Relaxed point defects in ScHf6N8 (Fm-3m)

Each is one defect in a periodic cell, named by the atoms that it adds and removes. Nearby atoms may have rearranged, and its site needn't be the most stable one. Unless it was free, the lattice is the bulk crystal's, which may come from another functional.

Ru in place of one Sc atom (Hf36N48RuSc5), relaxed in r2SCAN:
90
Lattice="8.9695 -4.4848 4.4848 17.939 0 0 13.4543 -4.4848 17.939" pbc="T T T"
Ru 0 0 0
N 2.214 0 0
N 6.795 -0.001 0.001
Sc 8.97 0 0
N 15.725 0 0
Hf 4.485 -2.242 2.242
Hf 13.454 -2.242 2.242
N 15.707 -2.233 2.233
Hf 17.94 -2.223 2.223
N 20.171 -2.233 2.233
N 6.738 -2.252 2.252
Hf 8.969 -2.262 2.262
N 11.201 -2.252 2.252
N 20.113 -4.484 4.484
Hf 6.745 -2.263 4.486
N 8.97 -2.271 4.485
Hf 11.195 -2.261 4.483
N 17.938 -2.311 4.482
N 13.453 -2.175 4.484
Hf 15.694 -2.241 4.484
Hf 20.184 -2.243 4.487
N 22.426 -2.176 4.483
Hf 11.194 -4.483 6.706
Hf 15.694 -4.483 6.727
N 17.94 -4.488 6.659
Hf 20.184 -4.486 6.729
Hf 24.683 -4.486 6.709
N 26.908 -4.484 6.699
N 6.737 -2.251 6.719
Hf 8.97 -2.262 6.708
N 11.202 -2.251 6.718
Hf 13.454 -2.244 6.724
N 15.698 -2.242 6.728
Hf 17.939 -2.243 6.726
N 20.181 -2.242 6.728
Hf 22.424 -2.245 6.726
N 13.452 -4.487 6.794
N 22.426 -4.485 6.795
N 11.279 -4.486 8.966
Sc 13.454 -4.489 8.965
N 15.629 -4.488 8.969
N 20.249 -4.486 8.971
Sc 22.424 -4.484 8.97
N 24.598 -4.483 8.968
N 13.453 -2.311 8.967
N 22.425 -2.31 8.972
Hf 6.727 -2.242 8.97
Hf 15.697 -2.242 8.97
Hf 20.183 -2.243 8.968
N 13.455 -4.487 11.143
N 22.422 -4.482 11.144
Hf 11.212 -4.485 11.212
Hf 15.699 -4.483 11.212
Hf 20.181 -4.485 11.212
Hf 24.664 -4.486 11.212
N 17.94 -4.487 11.279
N 26.908 -4.482 11.281
N 17.938 -6.66 13.452
Hf 20.179 -6.727 13.456
N 26.91 -6.658 13.457
N 15.765 -4.486 13.455
Sc 17.939 -4.485 13.454
N 20.113 -4.484 13.453
N 24.734 -4.481 13.455
Sc 26.909 -4.48 13.459
N 29.083 -4.484 13.458
N 17.937 -4.484 15.629
N 26.911 -4.483 15.63
Hf 17.939 -6.724 15.698
N 20.182 -6.728 15.696
Hf 22.424 -6.726 15.697
N 24.665 -6.728 15.696
Hf 26.908 -6.726 15.699
N 29.161 -6.719 15.705
Hf 31.393 -6.708 15.716
N 33.626 -6.718 15.705
N 13.455 -4.485 15.725
Hf 15.679 -4.483 15.715
Hf 20.179 -4.484 15.695
Hf 24.668 -4.487 15.697
Hf 29.168 -4.486 15.717
N 22.423 -4.482 15.765
N 17.937 -6.794 17.941
N 26.91 -6.795 17.94
Hf 20.179 -6.727 17.937
N 22.424 -6.659 17.942
Hf 24.668 -6.729 17.94
Hf 29.168 -6.709 17.94
N 31.393 -6.699 17.939
Hf 33.618 -6.706 17.938

Ru in place of one Hf atom (Hf35N48RuSc6), relaxed in r2SCAN:
90
Lattice="8.9695 -4.4848 4.4848 17.939 0 0 13.4543 -4.4848 17.939" pbc="T T T"
N 6.797 0 -0.002
N 11.148 -0.001 0
Hf 4.486 -2.24 2.245
Hf 13.456 -2.241 2.242
N 15.7 -2.23 2.24
N 20.18 -2.223 2.246
N 6.734 -2.238 2.261
N 11.214 -2.244 2.255
N 8.973 -2.3 4.436
Sc 8.972 -4.459 4.51
N 11.131 -4.469 4.499
N 24.753 -4.47 4.5
N 17.94 -2.316 4.484
Hf 6.774 -2.229 4.503
Hf 11.169 -2.228 4.504
N 13.442 -2.169 4.492
Hf 15.709 -2.243 4.483
Hf 20.178 -2.246 4.483
N 22.441 -2.17 4.494
Hf 11.171 -4.467 6.74
Hf 15.706 -4.486 6.723
N 17.942 -4.485 6.653
Hf 20.175 -4.486 6.726
Hf 24.715 -4.465 6.741
N 26.91 -4.533 6.669
N 6.735 -2.241 6.728
Ru 8.973 -2.241 6.729
N 11.21 -2.241 6.728
Hf 13.485 -2.239 6.727
N 15.685 -2.242 6.729
Hf 17.942 -2.241 6.728
N 20.198 -2.24 6.727
Hf 22.398 -2.243 6.73
N 13.443 -4.474 6.799
N 22.443 -4.477 6.799
N 11.272 -4.482 8.969
Sc 13.457 -4.483 8.971
N 15.642 -4.485 8.972
N 20.24 -4.485 8.972
Sc 22.427 -4.483 8.971
N 24.613 -4.482 8.969
Hf 6.775 -2.254 8.952
Hf 11.17 -2.253 8.953
N 13.443 -2.312 8.962
N 22.442 -2.312 8.964
N 13.471 -4.492 11.142
N 22.411 -4.49 11.142
Hf 11.208 -4.48 11.218
Hf 15.743 -4.5 11.201
Hf 20.138 -4.502 11.2
Hf 24.678 -4.481 11.215
N 26.911 -4.482 11.288
N 17.943 -4.433 11.272
N 15.783 -4.498 13.442
Sc 17.941 -4.507 13.431
N 20.101 -4.496 13.441
N 17.941 -6.667 13.506
Hf 24.676 -6.72 13.459
N 26.913 -6.651 13.457
Hf 29.145 -6.723 13.458
N 24.736 -4.481 13.456
Sc 26.911 -4.481 13.458
N 29.087 -4.482 13.458
N 17.941 -4.473 15.632
N 26.916 -4.484 15.636
Hf 17.943 -6.722 15.727
N 20.179 -6.729 15.68
Hf 22.428 -6.726 15.696
N 24.674 -6.744 15.695
Hf 26.908 -6.696 15.702
N 29.153 -6.737 15.701
Hf 31.397 -6.726 15.698
N 33.639 -6.722 15.687
Hf 15.699 -4.483 15.698
Hf 20.18 -4.492 15.697
Hf 24.669 -4.483 15.698
Hf 29.158 -4.475 15.699
N 13.458 -4.493 15.763
N 22.422 -4.482 15.759
N 17.939 -6.788 17.939
Hf 20.185 -6.725 17.94
N 22.429 -6.664 17.941
Hf 24.673 -6.726 17.931
Hf 29.154 -6.726 17.94
N 31.394 -6.66 17.93
Hf 33.634 -6.725 17.949
Sc 22.427 -4.485 17.938
N 26.914 -6.791 17.95
Hf 31.4 -6.755 20.179
Hf 22.426 -6.729 20.153

Ru in place of one N atom (Hf36N47RuSc6), relaxed in r2SCAN:
90
Lattice="8.9695 -4.4848 4.4848 17.939 0 0 13.4543 -4.4848 17.939" pbc="T T T"
Ru 3.28 -0.007 0.01
N 6.796 -0.003 0.005
Hf 4.451 -2.223 2.225
N 6.707 -2.24 2.243
Hf 8.963 -2.231 2.234
N 11.18 -2.203 2.206
N 15.677 -2.241 2.243
Hf 13.419 -2.258 2.261
Hf 17.934 -2.252 2.255
N 20.146 -2.28 2.283
Sc 8.985 -4.483 4.486
Sc 17.928 -4.484 4.486
N 20.107 -4.483 4.486
N 24.755 -4.479 4.481
N 8.954 -2.311 4.486
N 17.934 -2.31 4.489
Hf 20.18 -2.258 4.504
Hf 6.717 -2.242 4.486
N 13.484 -2.176 4.484
Hf 15.708 -2.237 4.481
N 22.413 -2.171 4.483
Hf 11.128 -2.147 4.484
Hf 15.709 -4.481 6.737
N 17.935 -4.48 6.66
Hf 20.18 -4.466 6.711
Hf 24.657 -4.49 6.722
N 26.891 -4.483 6.657
Hf 13.421 -2.262 6.71
N 6.716 -2.246 6.718
Hf 8.961 -2.223 6.736
N 15.685 -2.25 6.725
Hf 17.939 -2.241 6.736
N 20.181 -2.232 6.735
Hf 22.42 -2.232 6.733
Hf 11.123 -4.483 6.824
N 13.481 -4.483 6.791
N 22.415 -4.486 6.795
N 11.177 -2.2 6.772
N 11.276 -4.478 9.005
Sc 13.443 -4.484 8.963
N 15.63 -4.495 8.964
N 20.249 -4.452 8.973
Sc 22.41 -4.493 8.966
N 24.598 -4.484 8.965
N 13.442 -2.312 8.967
Hf 15.69 -2.251 8.969
N 22.425 -2.31 8.966
Hf 24.666 -2.269 8.951
N 13.454 -4.483 11.145
N 22.414 -4.489 11.138
Hf 15.69 -4.481 11.199
Hf 20.181 -4.464 11.241
Hf 24.665 -4.507 11.188
Hf 29.144 -4.482 11.222
N 17.941 -4.479 11.283
N 26.896 -4.48 11.284
N 15.764 -4.485 13.424
N 17.929 -6.651 13.461
Hf 20.18 -6.702 13.478
N 26.909 -6.658 13.455
Hf 29.144 -6.712 13.453
Sc 17.925 -4.478 13.466
N 20.114 -4.477 13.456
N 24.73 -4.518 13.45
Sc 26.897 -4.475 13.456
N 29.085 -4.477 13.467
Hf 15.613 -4.482 15.604
N 17.969 -4.481 15.633
N 26.898 -4.48 15.628
N 33.601 -6.769 15.657
Hf 17.905 -6.708 15.719
N 20.169 -6.722 15.706
Hf 22.424 -6.734 15.697
N 24.666 -6.732 15.689
Hf 26.905 -6.73 15.689
N 29.139 -6.716 15.702
Hf 31.385 -6.733 15.68
Hf 20.193 -4.478 15.694
Hf 24.665 -4.502 15.715
Hf 29.141 -4.483 15.699
N 13.439 -4.484 15.767
N 22.419 -4.487 15.767
N 17.967 -6.789 17.94
N 26.9 -6.792 17.942
Hf 33.547 -6.821 17.94
Hf 20.194 -6.735 17.938
N 22.42 -6.658 17.937
Hf 24.665 -6.708 17.923
Hf 29.141 -6.719 17.947
N 31.376 -6.655 17.94
